Relaxed structures from a DFT study of the etch step (*N)2(*NH)Si(OH) + HF(g) + H2O(g) → (*N)(*NH)SiF(OH) + *NH + H2O(g) (HF breaking the Si-N back bond (to *N), with H2O as the proton's relay) on β-Si3N4(0001) with 6.0 OH and 6.0 NH per nm²

They can include metastable forms, forms that only their symmetry keeps from distorting, and reference structures, such as a clean host or a free molecule. Many lattices were held, and may come from another functional. Learned potentials proposed many of the starting structures, and made any amorphous part.

A slab (1 F, 39 H, 60 N, 10 O and 45 Si atoms), relaxed in r2SCAN+rVV10 with the first 60 atoms held:
155
Lattice="13.1581 0 0 -6.5791 11.3953 0 0 0 25" pbc="T T F"
H 10.907 0.976 6
H 6.859 1.361 6
H 1.971 1.461 6
H 4.328 4.775 6
H 0.28 5.159 6
H 8.55 5.26 6
H -2.251 8.573 6
H 6.859 8.958 6
H 1.971 9.058 6
H 4.546 1.866 6.36
H -0.657 2.727 6.36
H 9.269 3.005 6.359
H -2.033 5.664 6.36
H 5.922 6.525 6.36
H 2.689 6.803 6.359
H 4.546 9.463 6.36
H -0.657 10.323 6.36
H -3.89 10.602 6.359
N 8.772 0 7.197
Si 10.487 0.212 7.197
Si 7.731 1.379 7.197
Si 1.52 2.207 7.197
N -0.203 2.392 7.197
N 4.609 2.426 7.197
N 8.752 2.779 7.197
N 2.193 3.798 7.197
Si 3.908 4.011 7.197
Si 1.152 5.177 7.197
Si 8.099 6.006 7.197
N -1.97 6.225 7.197
N 6.376 6.191 7.197
N 2.173 6.577 7.197
N -4.386 7.597 7.197
Si -2.672 7.809 7.197
Si 7.731 8.975 7.197
Si 1.52 9.804 7.197
N -0.203 9.989 7.197
N 4.609 10.023 7.197
N -4.406 10.375 7.197
N 4.386 0 8.649
N 10.985 1.02 8.649
N 1.97 1.372 8.649
N 6.783 1.406 8.649
Si 5.059 1.591 8.649
Si -1.152 2.42 8.649
Si 9.251 3.586 8.649
N -2.193 3.799 8.649
N 4.406 4.818 8.649
N 0.203 5.205 8.649
N 8.549 5.171 8.649
Si -1.52 5.389 8.649
Si 5.427 6.218 8.649
Si 2.672 7.384 8.649
N 4.386 7.597 8.649
N -2.173 8.617 8.649
N 1.97 8.969 8.649
N 6.782 9.003 8.649
Si 5.059 9.188 8.649
Si -1.152 10.017 8.649
Si -3.908 11.183 8.649
N 8.772 0 10.12
Si 10.492 0.199 10.097
Si 7.743 1.394 10.097
Si 1.506 2.208 10.097
N -0.218 2.393 10.097
N 4.617 2.409 10.1
N 8.768 2.793 10.101
N 2.198 3.796 10.123
Si 3.916 3.995 10.093
Si 1.16 5.184 10.101
Si 8.086 6.005 10.101
N -1.964 6.21 10.101
N 6.359 6.197 10.098
N 2.185 6.587 10.099
N 8.768 7.595 10.115
Si -2.67 7.798 10.096
Si 7.739 8.987 10.097
Si 1.502 9.807 10.097
N -0.222 9.993 10.099
N 4.61 10.004 10.098
N -4.399 10.392 10.099
N 10.999 0.991 11.549
N 1.948 1.378 11.549
N 6.803 1.429 11.549
N 4.425 4.795 11.544
N -2.2 8.617 11.538
N 1.942 8.972 11.547
N 6.794 9.024 11.546
Si 5.085 1.582 11.559
Si -1.162 2.404 11.56
Si 9.252 3.608 11.567
N 0.225 5.202 11.554
N 8.519 5.172 11.554
Si -1.499 5.392 11.569
Si 5.42 6.212 11.559
Si 2.659 7.402 11.562
Si 5.074 9.185 11.56
Si -1.173 9.999 11.56
Si -3.915 11.2 11.563
N 4.385 0.002 11.661
N -2.186 3.797 11.654
N 4.381 7.596 11.663
N -1.99 6.285 12.927
Si 10.47 0.221 13.015
Si 7.735 1.359 13.016
Si 1.542 2.214 13.017
N -0.16 2.413 12.966
N 4.574 2.437 12.967
N 8.763 2.731 12.968
Si 3.897 4.008 12.989
Si 1.14 5.152 13.021
Si 8.129 6.01 13.03
N 6.407 6.218 12.976
N 2.172 6.526 12.968
Si -2.694 7.819 13.009
Si 7.727 8.958 13.013
Si 1.53 9.814 13.012
N -0.17 10.012 12.961
N 4.563 10.037 12.969
N -4.409 10.337 12.972
N 8.762 7.601 13.137
N 2.193 11.392 13.142
N 2.208 3.798 13.159
H 4.091 1.815 13.619
H 9.528 2.653 13.64
H -0.482 3.125 13.624
H 2.947 6.451 13.626
H 6.131 6.978 13.603
H 4.087 9.416 13.625
H -3.633 10.23 13.628
H -0.487 10.708 13.637
H -1.852 5.798 13.807
H 5.31 5.251 14.115
H 6.018 1.952 14.232
H 1.832 8.032 14.237
H 6.006 9.556 14.224
H 1.887 0.438 14.252
O 10.926 1.084 14.323
O 6.752 1.321 14.319
O 2.08 1.389 14.319
H 11.846 1.387 14.264
H 8.424 4.227 14.259
O 4.412 4.88 14.295
O 0.117 5.118 14.288
O -2.256 8.691 14.32
O 6.735 8.917 14.311
H -1.323 8.953 14.285
O 2.052 8.976 14.315
O 8.582 5.18 14.352
H 0.459 4.705 15.116
H 3.86 4.36 15.855
F 0.99 3.88 16.408
H 1.975 3.898 16.511
O 3.427 3.992 16.658
H 3.691 4.553 17.394

A slab (1 F, 39 H, 60 N, 10 O and 45 Si atoms), relaxed in r2SCAN+rVV10 with the first 60 atoms held:
155
Lattice="13.1581 0 0 -6.5791 11.3953 0 0 0 25" pbc="T T F"
H 10.907 0.976 6
H 6.859 1.361 6
H 1.971 1.461 6
H 4.328 4.775 6
H 0.28 5.159 6
H 8.55 5.26 6
H -2.251 8.573 6
H 6.859 8.958 6
H 1.971 9.058 6
H 4.546 1.866 6.36
H -0.657 2.727 6.36
H 9.269 3.005 6.359
H -2.033 5.664 6.36
H 5.922 6.525 6.36
H 2.689 6.803 6.359
H 4.546 9.463 6.36
H -0.657 10.323 6.36
H -3.89 10.602 6.359
N 8.772 0 7.197
Si 10.487 0.212 7.197
Si 7.731 1.379 7.197
Si 1.52 2.207 7.197
N -0.203 2.392 7.197
N 4.609 2.426 7.197
N 8.752 2.779 7.197
N 2.193 3.798 7.197
Si 3.908 4.011 7.197
Si 1.152 5.177 7.197
Si 8.099 6.006 7.197
N -1.97 6.225 7.197
N 6.376 6.191 7.197
N 2.173 6.577 7.197
N -4.386 7.597 7.197
Si -2.672 7.809 7.197
Si 7.731 8.975 7.197
Si 1.52 9.804 7.197
N -0.203 9.989 7.197
N 4.609 10.023 7.197
N -4.406 10.375 7.197
N 4.386 0 8.649
N 10.985 1.02 8.649
N 1.97 1.372 8.649
N 6.783 1.406 8.649
Si 5.059 1.591 8.649
Si -1.152 2.42 8.649
Si 9.251 3.586 8.649
N -2.193 3.799 8.649
N 4.406 4.818 8.649
N 0.203 5.205 8.649
N 8.549 5.171 8.649
Si -1.52 5.389 8.649
Si 5.427 6.218 8.649
Si 2.672 7.384 8.649
N 4.386 7.597 8.649
N -2.173 8.617 8.649
N 1.97 8.969 8.649
N 6.782 9.003 8.649
Si 5.059 9.188 8.649
Si -1.152 10.017 8.649
Si -3.908 11.183 8.649
Si 10.488 0.198 10.099
Si 7.738 1.389 10.096
Si 1.513 2.214 10.096
N -0.216 2.391 10.1
N 4.615 2.413 10.097
N 8.766 2.788 10.097
N 2.193 3.807 10.117
Si 3.915 4 10.097
Si 1.161 5.194 10.094
Si 8.086 6.007 10.098
N -1.97 6.203 10.099
N 6.36 6.193 10.099
N 2.188 6.592 10.1
N -4.383 7.595 10.118
Si -2.663 7.795 10.101
Si 7.74 8.984 10.097
Si 1.5 9.806 10.096
N -0.224 9.994 10.101
N 4.616 10.007 10.103
N -4.398 10.389 10.099
N 2.19 11.394 10.113
N 1.986 1.401 11.541
N 6.795 1.432 11.545
N 4.418 4.798 11.548
N 0.215 5.235 11.545
N 8.526 5.167 11.546
N 1.941 8.973 11.545
N 6.798 8.99 11.542
N 10.981 0.996 11.551
Si 5.073 1.587 11.56
Si -1.156 2.389 11.565
Si 9.248 3.596 11.559
Si -1.508 5.377 11.558
Si 5.417 6.209 11.563
Si 2.668 7.408 11.56
N -2.155 8.584 11.554
Si 5.086 9.188 11.568
Si -1.171 10.003 11.566
Si -3.919 11.202 11.565
N 4.385 0.002 11.657
N 10.97 3.787 11.664
N 4.387 7.601 11.668
N -0.137 2.383 12.941
N -4.435 10.32 12.925
Si 10.472 0.226 13.023
Si 7.729 1.355 13.007
Si 1.555 2.214 13.007
N 4.567 2.45 12.968
N 8.757 2.731 12.968
Si 3.895 4.028 13.014
Si 1.158 5.162 12.994
Si 8.116 6.006 13.013
N -2.009 6.229 12.978
N 6.412 6.209 12.973
N 2.179 6.539 12.966
Si -2.687 7.824 13.027
Si 7.738 8.946 13.01
Si 1.533 9.816 13.009
N -0.17 10.014 12.97
N 4.586 10.052 12.981
N 2.194 3.815 13.136
N 8.777 7.58 13.143
N 2.189 11.393 13.116
H 4.13 1.828 13.648
H 9.531 2.632 13.627
H -2.538 5.61 13.597
H 2.956 6.435 13.621
H 6.12 6.938 13.627
H 4.118 9.427 13.641
H -0.479 10.724 13.637
H -0.577 2.842 13.731
H -3.947 10.575 13.776
H -0.632 5.768 14.091
H 6.034 1.968 14.247
H 8.455 4.21 14.205
H 5.266 5.216 14.234
H 1.88 8.036 14.228
H -1.294 8.981 14.246
O 10.842 1.113 14.337
O 6.755 1.32 14.318
O 2.132 1.391 14.296
O 4.35 4.896 14.321
O 0.149 5.199 14.303
O 8.644 5.16 14.311
O -2.199 8.642 14.345
O 6.764 8.894 14.322
O 2.064 8.987 14.313
H 6.054 9.554 14.262
H 11.715 1.062 14.763
H 1.466 1.133 14.955
H 0.063 4.25 15.684
F -0.074 1.285 15.868
H -0.074 2.262 16.141
O -0.038 3.624 16.447
H -0.78 3.935 16.974

A slab (1 F, 37 H, 60 N, 9 O and 45 Si atoms), relaxed in r2SCAN+rVV10 with the first 60 atoms held:
152
Lattice="13.1581 0 0 -6.5791 11.3953 0 0 0 25" pbc="T T F"
H 10.907 0.976 6
H 6.859 1.361 6
H 1.971 1.461 6
H 4.328 4.775 6
H 0.28 5.159 6
H 8.55 5.26 6
H -2.251 8.573 6
H 6.859 8.958 6
H 1.971 9.058 6
H 4.546 1.866 6.36
H -0.657 2.727 6.36
H 9.269 3.005 6.359
H -2.033 5.664 6.36
H 5.922 6.525 6.36
H 2.689 6.803 6.359
H 4.546 9.463 6.36
H -0.657 10.323 6.36
H -3.89 10.602 6.359
N 8.772 0 7.197
Si 10.487 0.212 7.197
Si 7.731 1.379 7.197
Si 1.52 2.207 7.197
N -0.203 2.392 7.197
N 4.609 2.426 7.197
N 8.752 2.779 7.197
N 2.193 3.798 7.197
Si 3.908 4.011 7.197
Si 1.152 5.177 7.197
Si 8.099 6.006 7.197
N -1.97 6.225 7.197
N 6.376 6.191 7.197
N 2.173 6.577 7.197
N -4.386 7.597 7.197
Si -2.672 7.809 7.197
Si 7.731 8.975 7.197
Si 1.52 9.804 7.197
N -0.203 9.989 7.197
N 4.609 10.023 7.197
N -4.406 10.375 7.197
N 4.386 0 8.649
N 10.985 1.02 8.649
N 1.97 1.372 8.649
N 6.783 1.406 8.649
Si 5.059 1.591 8.649
Si -1.152 2.42 8.649
Si 9.251 3.586 8.649
N -2.193 3.799 8.649
N 4.406 4.818 8.649
N 0.203 5.205 8.649
N 8.549 5.171 8.649
Si -1.52 5.389 8.649
Si 5.427 6.218 8.649
Si 2.672 7.384 8.649
N 4.386 7.597 8.649
N -2.173 8.617 8.649
N 1.97 8.969 8.649
N 6.782 9.003 8.649
Si 5.059 9.188 8.649
Si -1.152 10.017 8.649
Si -3.908 11.183 8.649
N 8.777 0.013 10.109
Si 10.499 0.208 10.102
Si 7.742 1.398 10.094
Si 1.484 2.18 10.149
N -0.23 2.408 10.097
N 4.601 2.408 10.093
N 8.766 2.795 10.098
Si 3.907 3.999 10.11
Si 1.16 5.183 10.112
Si 8.083 6.003 10.096
N -1.962 6.209 10.097
N 6.36 6.2 10.094
N 2.194 6.583 10.095
N 8.775 7.586 10.126
Si -2.662 7.794 10.096
Si 7.742 8.971 10.088
Si 1.51 9.823 10.085
N -0.214 9.999 10.091
N 4.62 10.015 10.097
N -4.354 10.335 10.07
N 2.188 3.774 10.187
N 6.797 1.448 11.539
Si 5.079 1.594 11.55
N 8.512 5.172 11.546
Si 2.665 7.435 11.541
N -2.147 8.586 11.547
N 1.945 8.999 11.53
N 6.807 9.039 11.544
Si -3.871 11.121 11.53
N 4.403 0 11.632
N 11.005 1.006 11.557
N 1.818 1.208 11.581
Si -1.18 2.445 11.554
Si 9.238 3.611 11.559
N -2.207 3.822 11.647
N 4.417 4.811 11.556
N 0.23 5.266 11.564
Si -1.492 5.398 11.564
Si 5.416 6.222 11.553
N 4.389 7.612 11.642
Si 5.08 9.197 11.56
Si -1.15 9.998 11.553
N 4.548 2.443 12.942
N -0.114 2.579 12.879
N 6.431 6.253 12.94
N -4.318 10.263 12.938
Si 10.46 0.229 13.02
Si 7.723 1.373 13.009
N 8.759 2.742 12.969
Si 1.149 5.242 13.047
Si 8.122 6.013 13.012
N -2.011 6.241 12.971
N 2.157 6.633 12.961
Si -2.673 7.82 13.019
Si 7.755 8.933 12.996
Si 1.532 9.831 13.001
N -0.171 10.02 12.965
N 4.532 10.026 12.97
N 8.758 0.015 13.108
Si 1.081 1.41 13.129
Si 3.968 4.057 13.053
N -4.367 7.582 13.151
N 2.29 4.018 13.364
H 3.993 1.833 13.537
H 9.534 2.642 13.627
H -2.488 5.617 13.625
H 2.943 6.505 13.599
H 6.096 6.913 13.641
H 3.998 9.404 13.582
H -3.583 10.223 13.642
H -0.472 10.742 13.622
H -0.525 3.026 13.691
O 0.175 0.307 13.955
H 5.941 9.475 14.092
H 5.962 1.933 14.178
H 8.448 4.215 14.218
H 1.882 8.065 14.224
H -1.288 8.993 14.243
O 10.851 1.111 14.335
O 6.724 1.334 14.297
F 2.23 1.567 14.258
H 2.106 3.586 14.262
H 5.513 5.081 14.259
O 8.616 5.169 14.318
H -0.592 5.81 14.25
O -2.204 8.676 14.327
O 2.06 9.019 14.314
O 6.752 8.958 14.291
O 4.582 4.83 14.356
O 0.172 5.219 14.354
H -5.926 11.007 14.422
H 11.797 0.995 14.538
